Relaxed crystal structures

LaPd6As4 (P-6m2), relaxed in r2SCAN:
{"group": "P-6m2", "cell": {"a": 7.333, "c": 4.095}, "sites": [["La", "1a", 0, 0, 0], ["Pd", "3j", 0.5367, 0.4633, 0], ["Pd", "3k", 0.1998, 0.8002, 0.5], ["As", "1c", "1/3", "2/3", 0], ["As", "3k", 0.8103, 0.1897, 0.5]]}

Na2La2Pd24As16O (Amm2), no spin, relaxed in r2SCAN:
{"group": "Amm2", "cell": {"a": 15.918, "b": 7.391, "c": 12.999}, "sites": [["La", "4c", 0.1257, 0, -0.0067], ["Na", "4c", 0.3803, 0, 0.0045], ["O", "2a", 0, 0, 0.0592], ["Pd", "4c", 0.1469, 0, 0.4595], ["Pd", "4c", 0.3815, 0, 0.4653], ["Pd", "8f", 0.1447, 0.2078, 0.2694], ["Pd", "8f", 0.3811, 0.1919, 0.2699], ["As", "4c", 0.1272, 0, 0.6564], ["As", "4c", 0.3796, 0, 0.6662], ["Pd", "2a", 0, 0, 0.7692], ["Pd", "4c", 0.2688, 0, 0.803], ["Pd", "2b", 0.5, 0, 0.8016], ["Pd", "4d", 0, 0.1777, 0.5699], ["Pd", "8f", 0.259, 0.2031, 0.6003], ["Pd", "4e", 0.5, 0.2019, 0.5997], ["As", "2a", 0, 0, 0.2509], ["As", "4c", 0.2569, 0, 0.1848], ["As", "2b", 0.5, 0, 0.1826], ["As", "4d", 0, 0.2264, 0.3826], ["As", "8f", 0.2631, 0.224, 0.41], ["As", "4e", 0.5, 0.2284, 0.4103]]}
